Relaxed surfaces of Fe4RhGa2 (R-3m)

Miller indices refer to the conventional cell with roughly a = 4.1 Å, c = 17.6 Å. A slab's termination, or an adsorbate's site, needn't be the most stable one. Unless it was free, the lattice is the bulk crystal's, which may come from another functional.

A (0001) slab (16 Fe, 8 Ga and 4 Rh atoms), relaxed in RPBE:
28
Lattice="4.1357 0 0 0 7.1633 0 0 0 26.7139" pbc="T T F"
Rh 0 0.011 7.469
Ga 2.068 5.828 8.016
Ga 0 2.442 8.184
Fe 2.068 1.136 9.069
Fe 0 4.823 9.082
Fe 2.068 3.581 9.681
Fe 0 0.012 9.889
Fe 0 2.399 10.731
Fe 2.068 5.963 10.716
Fe 2.068 1.183 11.488
Fe 0 4.786 11.49
Ga 2.068 3.578 12.287
Ga 0 0.004 12.391
Rh 0 2.388 13.357
Rh 2.068 5.969 13.357
Ga 0 4.773 14.324
Ga 2.068 1.198 14.427
Fe 2.068 3.592 15.225
Fe 0 7.154 15.225
Fe 0 2.377 15.984
Fe 2.068 5.976 15.998
Fe 0 4.764 16.825
Fe 2.068 1.194 17.033
Fe 2.068 3.639 17.645
Fe 0 7.116 17.632
Ga 0 2.333 18.53
Ga 2.068 6.111 18.698
Rh 0 4.765 19.245

A (0001) slab with O added as an adsorbate (32 Fe, 16 Ga, 1 O and 8 Rh atoms, net moment 0.1 μB), relaxed in RPBE with the first 30 atoms held:
57
Lattice="4.1357 7.1633 0 -4.1357 7.1633 0 0 0 26.7139" pbc="T T F"
Rh 0 0.011 6.219
Rh 0 7.174 6.219
Ga -2.068 5.828 6.766
Ga 2.068 5.828 6.766
Ga 0 2.442 6.934
Ga 0 9.606 6.934
Fe 0 4.823 7.832
Fe -2.068 8.3 7.819
Fe 2.068 8.3 7.819
Fe 0 11.986 7.832
Fe -2.068 3.581 8.431
Fe 2.068 3.581 8.431
Fe 0 0.012 8.639
Fe 0 7.175 8.639
Fe 0 2.399 9.481
Fe -2.068 5.963 9.466
Fe 2.068 5.963 9.466
Fe 0 9.563 9.481
Fe 0 4.786 10.24
Fe -2.068 8.346 10.238
Fe 2.068 8.346 10.238
Fe 0 11.949 10.24
Ga -2.068 10.741 11.037
Ga 2.068 10.741 11.037
Ga 0 0.004 11.141
Ga 0 7.167 11.141
Rh 0 2.388 12.107
Rh -2.068 5.969 12.107
Rh 2.068 5.969 12.107
Rh 0 9.552 12.107
Ga 0 4.773 13.073
Ga 0.006 11.932 13.079
Ga -2.066 8.362 13.183
Ga 2.07 8.368 13.172
Fe -4.13 7.153 13.931
Fe -2.06 3.597 13.991
Fe 2.068 3.591 13.969
Fe 0 7.156 13.967
Fe 2.089 5.986 14.73
Fe 0.005 9.54 14.724
Fe 0.01 2.385 14.753
Fe -2.051 5.986 14.775
Fe 0.022 4.763 15.572
Fe 0.012 11.928 15.583
Fe -2.039 8.377 15.776
Fe 2.072 8.385 15.772
Fe -0.006 14.281 16.304
Fe -2.057 3.664 16.409
Fe 2.104 3.657 16.372
Fe 0.027 7.093 16.36
Ga 0.077 9.464 17.26
Ga -0.038 2.411 17.37
Ga 2.116 6.105 17.4
Ga -2.07 6.059 17.607
O -2.952 7.962 17.597
Rh 0.055 4.822 17.994
Rh -0.029 11.836 18.025

A (0001) slab with O added as an adsorbate (32 Fe, 16 Ga, 1 O and 8 Rh atoms, net moment 0.2 μB), relaxed in RPBE with the first 30 atoms held:
57
Lattice="4.1357 7.1633 0 -4.1357 7.1633 0 0 0 26.7139" pbc="T T F"
Rh 0 0.011 6.219
Rh 0 7.174 6.219
Ga -2.068 5.828 6.766
Ga 2.068 5.828 6.766
Ga 0 2.442 6.934
Ga 0 9.606 6.934
Fe 0 4.823 7.832
Fe -2.068 8.3 7.819
Fe 2.068 8.3 7.819
Fe 0 11.986 7.832
Fe -2.068 3.581 8.431
Fe 2.068 3.581 8.431
Fe 0 0.012 8.639
Fe 0 7.175 8.639
Fe 0 2.399 9.481
Fe -2.068 5.963 9.466
Fe 2.068 5.963 9.466
Fe 0 9.563 9.481
Fe 0 4.786 10.24
Fe -2.068 8.346 10.238
Fe 2.068 8.346 10.238
Fe 0 11.949 10.24
Ga -2.068 10.741 11.037
Ga 2.068 10.741 11.037
Ga 0 0.004 11.141
Ga 0 7.167 11.141
Rh 0 2.388 12.107
Rh -2.068 5.969 12.107
Rh 2.068 5.969 12.107
Rh 0 9.552 12.107
Ga -0.003 4.768 13.086
Ga 0.006 11.941 13.055
Ga -2.078 8.357 13.155
Ga 2.079 8.364 13.192
Fe -0.004 7.158 13.932
Fe -2.07 3.6 14.001
Fe -2.061 10.752 13.956
Fe 0.006 14.31 14.023
Fe 0.001 2.373 14.737
Fe 2.074 5.986 14.728
Fe 0.009 9.54 14.725
Fe -2.076 5.983 14.803
Fe -0.029 11.919 15.539
Fe 0.027 4.759 15.589
Fe -2.077 8.359 15.734
Fe 2.096 8.37 15.807
Fe 0.009 7.162 16.292
Fe 2.075 3.597 16.371
Fe -2.093 3.708 16.439
Fe -4.096 7.104 16.558
Ga -0.012 2.343 17.265
Ga 1.953 6.015 17.325
Ga -0.039 9.47 17.281
Ga -1.83 6.346 17.667
Rh -0.007 11.902 17.945
Rh -0.049 4.688 18.025
O -3.549 6.741 18.388

A (0001) slab with O added as an adsorbate (32 Fe, 16 Ga, 1 O and 8 Rh atoms, net moment 0.6 μB), relaxed in RPBE with the first 30 atoms held:
57
Lattice="4.1357 7.1633 0 -4.1357 7.1633 0 0 0 26.7139" pbc="T T F"
Rh 0 0.011 6.219
Rh 0 7.174 6.219
Ga -2.068 5.828 6.766
Ga 2.068 5.828 6.766
Ga 0 2.442 6.934
Ga 0 9.606 6.934
Fe 0 4.823 7.832
Fe -2.068 8.3 7.819
Fe 2.068 8.3 7.819
Fe 0 11.986 7.832
Fe -2.068 3.581 8.431
Fe 2.068 3.581 8.431
Fe 0 0.012 8.639
Fe 0 7.175 8.639
Fe 0 2.399 9.481
Fe -2.068 5.963 9.466
Fe 2.068 5.963 9.466
Fe 0 9.563 9.481
Fe 0 4.786 10.24
Fe -2.068 8.346 10.238
Fe 2.068 8.346 10.238
Fe 0 11.949 10.24
Ga -2.068 10.741 11.037
Ga 2.068 10.741 11.037
Ga 0 0.004 11.141
Ga 0 7.167 11.141
Rh 0 2.388 12.107
Rh -2.068 5.969 12.107
Rh 2.068 5.969 12.107
Rh 0 9.552 12.107
Ga 0.005 4.761 13.065
Ga -0.004 11.925 13.069
Ga -2.068 8.376 13.16
Ga 2.061 8.359 13.182
Fe 0.001 14.316 13.909
Fe -2.066 3.583 13.969
Fe 2.068 3.599 14.047
Fe -0.013 7.142 13.958
Fe -2.084 5.956 14.741
Fe 2.058 5.974 14.736
Fe -0.013 9.516 14.734
Fe 0.022 2.383 14.779
Fe 0.014 4.773 15.563
Fe -0.048 11.874 15.569
Fe -2.066 8.345 15.75
Fe 2.046 8.355 15.796
Fe 0.013 14.193 16.26
Fe -2.063 3.707 16.372
Fe -0.017 7.115 16.367
Fe 1.963 3.497 16.739
Ga -0.242 2.077 17.308
Ga 0.093 9.483 17.26
Ga 2.102 6.129 17.371
Ga -2.091 6.252 17.482
Rh -0.056 4.914 17.984
Rh 0.056 11.927 17.98
O 0.956 3.086 18.357

A (0001) slab (32 Fe, 16 Ga and 8 Rh atoms), relaxed in RPBE with the first 30 atoms held:
56
Lattice="4.1357 7.1633 0 -4.1357 7.1633 0 0 0 26.7139" pbc="T T F"
Rh 0 0.011 6.219
Rh 0 7.174 6.219
Ga -2.068 5.828 6.766
Ga 2.068 5.828 6.766
Ga 0 2.442 6.934
Ga 0 9.606 6.934
Fe 0 4.823 7.832
Fe -2.068 8.3 7.819
Fe 2.068 8.3 7.819
Fe 0 11.986 7.832
Fe -2.068 3.581 8.431
Fe 2.068 3.581 8.431
Fe 0 0.012 8.639
Fe 0 7.175 8.639
Fe 0 2.399 9.481
Fe -2.068 5.963 9.466
Fe 2.068 5.963 9.466
Fe 0 9.563 9.481
Fe 0 4.786 10.24
Fe -2.068 8.346 10.238
Fe 2.068 8.346 10.238
Fe 0 11.949 10.24
Ga -2.068 10.741 11.037
Ga 2.068 10.741 11.037
Ga 0 0.004 11.141
Ga 0 7.167 11.141
Rh 0 2.388 12.107
Rh -2.068 5.969 12.107
Rh 2.068 5.969 12.107
Rh 0 9.552 12.107
Ga 0 4.771 13.076
Ga -0.001 11.934 13.076
Ga -2.068 8.361 13.178
Ga 2.067 8.361 13.179
Fe -2.068 3.591 13.98
Fe 2.067 3.59 13.98
Fe -0.001 7.152 13.978
Fe -0.001 14.316 13.978
Fe -0.001 2.375 14.736
Fe -2.069 5.976 14.749
Fe 2.067 5.976 14.749
Fe -0.001 9.539 14.736
Fe -0.001 4.763 15.576
Fe -0.002 11.927 15.576
Fe -2.069 8.356 15.784
Fe 2.066 8.357 15.784
Fe -2.069 3.64 16.397
Fe 2.065 3.639 16.397
Fe -0.001 7.116 16.388
Fe -0.001 14.28 16.387
Ga -0.003 2.332 17.284
Ga -0.001 9.496 17.283
Ga 2.067 6.114 17.449
Ga -2.069 6.116 17.451
Rh -0.001 4.765 17.996
Rh 0 11.929 17.996
